Relaxed surfaces of WNi3 (Pmmn)

Miller indices refer to the conventional cell with roughly a = 4.2 Å, b = 5.1 Å, c = 4.5 Å. A slab's termination, or an adsorbate's site, needn't be the most stable one. Unless it was free, the lattice is the bulk crystal's, which may come from another functional.

A (001) slab (12 Ni and 4 W atoms), relaxed in RPBE:
16
Lattice="4.2742 0 0 0 5.0784 0 0 0 22.288" pbc="T T F"
Ni 1.069 0.008 7.464
Ni 1.069 2.531 7.464
Ni 3.206 3.809 8.109
W 3.206 1.27 8.21
W 1.069 3.809 9.562
Ni 1.069 1.27 9.703
Ni 3.206 0.001 10.399
Ni 3.206 2.538 10.399
Ni 1.069 2.54 11.889
Ni 1.069 5.078 11.889
Ni 3.206 3.809 12.585
W 3.206 1.27 12.726
W 1.069 3.809 14.078
Ni 1.069 1.27 14.179
Ni 3.206 2.548 14.824
Ni 3.206 5.07 14.824

A (001) slab with H2O added as an adsorbate (2 H, 24 Ni, 1 O and 8 W atoms), relaxed in RPBE with the first 16 atoms held:
35
Lattice="4.2742 5.0784 0 -4.2742 5.0784 0 0 0 22.288" pbc="T T F"
Ni 1.069 2.531 6.214
Ni -3.206 5.087 6.214
Ni 1.069 5.087 6.214
Ni 1.069 7.609 6.214
Ni -1.069 3.809 6.859
Ni 3.206 3.809 6.859
W -1.069 1.27 6.96
W -1.069 6.348 6.96
W -3.206 3.809 8.312
W 1.069 3.809 8.312
Ni 1.069 1.27 8.453
Ni 1.069 6.348 8.453
Ni -1.069 2.538 9.149
Ni -1.069 5.079 9.149
Ni 3.206 5.079 9.149
Ni -1.069 7.617 9.149
Ni 1.069 2.539 10.636
Ni -3.205 5.079 10.638
Ni 1.068 5.079 10.638
Ni 1.068 7.618 10.636
Ni -1.069 3.811 11.334
Ni -1.069 8.885 11.36
W -1.069 1.27 11.476
W -1.069 6.36 11.487
W -3.197 3.808 12.816
W 1.06 3.808 12.816
Ni 1.068 1.27 12.926
Ni 1.069 6.349 12.926
Ni -1.069 2.551 13.578
Ni -1.069 5.054 13.567
Ni 3.206 5.084 13.571
Ni -1.069 7.644 13.625
H -1.838 7.067 16.04
H -0.299 7.067 16.04
O -1.069 7.661 15.966

A (001) slab with H2O added as an adsorbate (2 H, 24 Ni, 1 O and 8 W atoms), relaxed in RPBE with the first 16 atoms held:
35
Lattice="4.2742 5.0784 0 -4.2742 5.0784 0 0 0 22.288" pbc="T T F"
Ni 1.069 2.531 6.214
Ni -3.206 5.087 6.214
Ni 1.069 5.087 6.214
Ni 1.069 7.609 6.214
Ni -1.069 3.809 6.859
Ni 3.206 3.809 6.859
W -1.069 1.27 6.96
W -1.069 6.348 6.96
W -3.206 3.809 8.312
W 1.069 3.809 8.312
Ni 1.069 1.27 8.453
Ni 1.069 6.348 8.453
Ni -1.069 2.538 9.149
Ni -1.069 5.079 9.149
Ni 3.206 5.079 9.149
Ni -1.069 7.617 9.149
Ni 1.069 2.545 10.65
Ni -3.204 5.075 10.636
Ni 1.069 5.073 10.65
Ni 1.07 7.62 10.636
Ni -1.05 3.809 11.337
Ni 3.189 3.809 11.341
W 3.207 6.345 11.455
W -1.067 6.351 11.455
W -3.204 3.809 12.817
Ni 1.068 1.275 12.917
W 1.066 3.809 12.905
Ni 1.068 6.342 12.917
Ni -1.097 2.541 13.553
Ni -1.097 5.076 13.553
Ni 3.226 5.084 13.554
Ni -1.048 7.612 13.554
O 1.218 3.809 15.558
H 0.638 3.033 15.683
H 0.638 4.585 15.683

A (001) slab with H2O added as an adsorbate (2 H, 24 Ni, 1 O and 8 W atoms), relaxed in RPBE with the first 16 atoms held:
35
Lattice="4.2742 5.0784 0 -4.2742 5.0784 0 0 0 22.288" pbc="T T F"
Ni 1.069 2.531 6.214
Ni -3.206 5.087 6.214
Ni 1.069 5.087 6.214
Ni 1.069 7.609 6.214
Ni -1.069 3.809 6.859
Ni 3.206 3.809 6.859
W -1.069 1.27 6.96
W -1.069 6.348 6.96
W -3.206 3.809 8.312
W 1.069 3.809 8.312
Ni 1.069 1.27 8.453
Ni 1.069 6.348 8.453
Ni -1.069 2.538 9.149
Ni -1.069 5.079 9.149
Ni 3.206 5.079 9.149
Ni -1.069 7.617 9.149
Ni 1.069 2.539 10.638
Ni -3.208 5.078 10.638
Ni 1.069 5.078 10.638
Ni 1.066 7.617 10.638
Ni -1.07 3.809 11.341
Ni 3.205 3.809 11.337
W -1.069 1.274 11.479
W -1.069 6.344 11.479
W 1.072 3.809 12.824
W 1.056 8.887 12.822
Ni 1.066 1.271 12.928
Ni 1.066 6.347 12.928
Ni -1.076 2.547 13.576
Ni -1.076 5.07 13.576
Ni 3.201 5.067 13.579
Ni -1.073 7.629 13.579
H -2.811 4.575 16.115
H 1.463 8.121 16.115
O -2.224 3.809 16.24

A (001) slab with NH3 added as an adsorbate (3 H, 1 N, 24 Ni and 8 W atoms), relaxed in RPBE with the first 16 atoms held:
36
Lattice="4.2742 5.0784 0 -4.2742 5.0784 0 0 0 22.288" pbc="T T F"
Ni 1.069 2.531 6.214
Ni -3.206 5.087 6.214
Ni 1.069 5.087 6.214
Ni 1.069 7.609 6.214
Ni -1.069 3.809 6.859
Ni 3.206 3.809 6.859
W -1.069 1.27 6.96
W -1.069 6.348 6.96
W -3.206 3.809 8.312
W 1.069 3.809 8.312
Ni 1.069 1.27 8.453
Ni 1.069 6.348 8.453
Ni -1.069 2.538 9.149
Ni -1.069 5.079 9.149
Ni 3.206 5.079 9.149
Ni -1.069 7.617 9.149
Ni 1.067 2.541 10.635
Ni -3.205 5.08 10.632
Ni 1.068 5.08 10.632
Ni 1.07 7.619 10.635
Ni -1.069 8.884 11.333
Ni -1.068 3.82 11.377
W -1.068 6.335 11.488
W 3.206 6.343 11.468
W 1.078 3.812 12.818
W 1.059 8.89 12.817
Ni 1.068 1.269 12.909
Ni 1.07 6.348 12.91
Ni -1.068 2.518 13.561
Ni 3.206 5.065 13.578
Ni -1.068 7.647 13.562
Ni -1.069 5.019 13.67
N -1.08 5.004 15.766
H -1.917 5.508 16.067
H -0.258 5.523 16.082
H -1.077 4.088 16.216

A (001) slab with NH3 added as an adsorbate (3 H, 1 N, 24 Ni and 8 W atoms), relaxed in RPBE with the first 16 atoms held:
36
Lattice="4.2742 5.0784 0 -4.2742 5.0784 0 0 0 22.288" pbc="T T F"
Ni 1.069 2.531 6.214
Ni -3.206 5.087 6.214
Ni 1.069 5.087 6.214
Ni 1.069 7.609 6.214
Ni -1.069 3.809 6.859
Ni 3.206 3.809 6.859
W -1.069 1.27 6.96
W -1.069 6.348 6.96
W -3.206 3.809 8.312
W 1.069 3.809 8.312
Ni 1.069 1.27 8.453
Ni 1.069 6.348 8.453
Ni -1.069 2.538 9.149
Ni -1.069 5.079 9.149
Ni 3.206 5.079 9.149
Ni -1.069 7.617 9.149
Ni -3.205 5.073 10.635
Ni 1.069 7.623 10.635
Ni 1.069 2.546 10.652
Ni 1.069 5.072 10.652
Ni -1.035 3.809 11.341
Ni 3.173 3.809 11.339
W -1.068 1.269 11.441
W -1.068 6.348 11.441
W -3.203 3.809 12.816
Ni 1.07 1.283 12.905
Ni 1.07 6.334 12.905
W 1.072 3.809 12.992
Ni -1.106 2.531 13.541
Ni -1.106 5.087 13.541
Ni 3.253 5.084 13.542
Ni -1.021 7.612 13.542
N 1.048 3.809 15.398
H 1.532 2.975 15.74
H 1.532 4.642 15.74
H 0.103 3.809 15.788
